Relaxed structures from a DFT study of these cases:
- PrAlO3 (R-3c)
- perovskite PrAlO3; stress-free
- ilmenite-type PrAlO3; stress-free
- 4H hexagonal PrAlO3; stress-free

They can include metastable forms, forms that only their symmetry keeps from distorting, and reference structures, such as a clean host or a free molecule. Many lattices were held, and may come from another functional. Learned potentials proposed many of the starting structures, and made any amorphous part.

A crystal, started in the perovskite structure (PrAlO3), loosely relaxed in PBEsol with the lattice free:
{"group": "Imma", "cell": {"a": 5.304, "b": 7.506, "c": 5.352}, "sites": [["Al", "4b", 0, 0, 0.5], ["O", "4e", 0, 0.25, 0.5555], ["O", "8g", 0.25, 0.0294, 0.25], ["Pr", "4e", 0, 0.25, 0.0034]]}

A crystal, started in the perovskite structure (PrAlO3), relaxed in PBEsol with the lattice free:
{"group": "C2/c", "cell": {"a": 9.155, "b": 5.342, "c": 5.3, "beta": 124.74}, "sites": [["Al", "4d", 0.25, 0.25, 0.5], ["O", "4e", 0, 0.2034, 0.25], ["O", "8f", 0.2266, 0.4772, 0.2038], ["Pr", "4e", 0, 0.2501, 0.75]]}

A crystal, started in the perovskite structure (PrAlO3), relaxed in r2SCAN+rVV10 with the lattice free:
{"group": "C2/c", "cell": {"a": 9.17, "b": 5.335, "c": 5.305, "beta": 124.88}, "sites": [["Al", "4d", 0.25, 0.25, 0.5], ["O", "4e", 0, 0.2092, 0.25], ["O", "8f", 0.2296, 0.4801, 0.2097], ["Pr", "4e", 0, 0.2501, 0.75]]}

A crystal, started in the perovskite structure (PrAlO3), relaxed in LDA with the lattice free:
{"group": "C2/c", "cell": {"a": 9.083, "b": 5.298, "c": 5.258, "beta": 124.75}, "sites": [["Al", "4d", 0.25, 0.25, 0.5], ["O", "4e", 0, 0.2058, 0.25], ["O", "8f", 0.2279, 0.4783, 0.2062], ["Pr", "4e", 0, 0.2501, 0.75]]}

A crystal, started in the ilmenite structure (PrAlO3), relaxed in PBEsol with the lattice free:
{"group": "R-3", "cell": {"a": 5.3, "c": 14.977}, "sites": [["Al", "6c", 0, 0, 0.1583], ["O", "18f", 0.0116, 0.6019, 0.4266], ["Pr", "6c", 0, 0, 0.3744]]}

A crystal, started in the ilmenite structure (PrAlO3), loosely relaxed in r2SCAN+rVV10 with the lattice free:
{"group": "R-3", "cell": {"a": 5.286, "c": 15.048}, "sites": [["Al", "6c", 0, 0, 0.1586], ["O", "18f", 0.0106, 0.6002, 0.4272], ["Pr", "6c", 0, 0, 0.3749]]}

A crystal, started in the ilmenite structure (PrAlO3), loosely relaxed in LDA with the lattice free:
{"group": "R-3", "cell": {"a": 5.258, "c": 14.845}, "sites": [["Al", "6c", 0, 0, 0.1582], ["O", "18f", 0.0116, 0.5999, 0.4264], ["Pr", "6c", 0, 0, 0.3746]]}

A crystal, started in the hexagonal perovskite structure (PrAlO3), relaxed in PBEsol with the lattice free:
{"group": "P31c", "cell": {"a": 5.357, "c": 8.85}, "sites": [["Al", "2b", "1/3", "2/3", 0.1105], ["Al", "2b", "1/3", "2/3", 0.3855], ["O", "6c", 0.0003, 0.4488, 0.9973], ["O", "6c", 0.1237, 0.7739, 0.2458], ["Pr", "2a", 0, 0, 0.0215], ["Pr", "2b", "1/3", "2/3", 0.7542]]}

A crystal, started in the hexagonal perovskite structure (PrAlO3), loosely relaxed in r2SCAN+rVV10 with the lattice free:
{"group": "P31c", "cell": {"a": 5.352, "c": 8.816}, "sites": [["Al", "2b", "1/3", "2/3", 0.1125], ["Al", "2b", "1/3", "2/3", 0.3866], ["O", "6c", 0, 0.4542, 0.9994], ["O", "6c", 0.129, 0.7792, 0.249], ["Pr", "2a", 0, 0, 0.0055], ["Pr", "2b", "1/3", "2/3", 0.751]]}

A crystal, started in the hexagonal perovskite structure (PrAlO3), loosely relaxed in LDA with the lattice free:
{"group": "P31c", "cell": {"a": 5.309, "c": 8.74}, "sites": [["Al", "2b", "1/3", "2/3", 0.1119], ["Al", "2b", "1/3", "2/3", 0.3864], ["O", "6c", 0, 0.4521, 0.999], ["O", "6c", 0.1261, 0.7785, 0.2482], ["Pr", "2a", 0, 0, 0.0092], ["Pr", "2b", "1/3", "2/3", 0.7516]]}
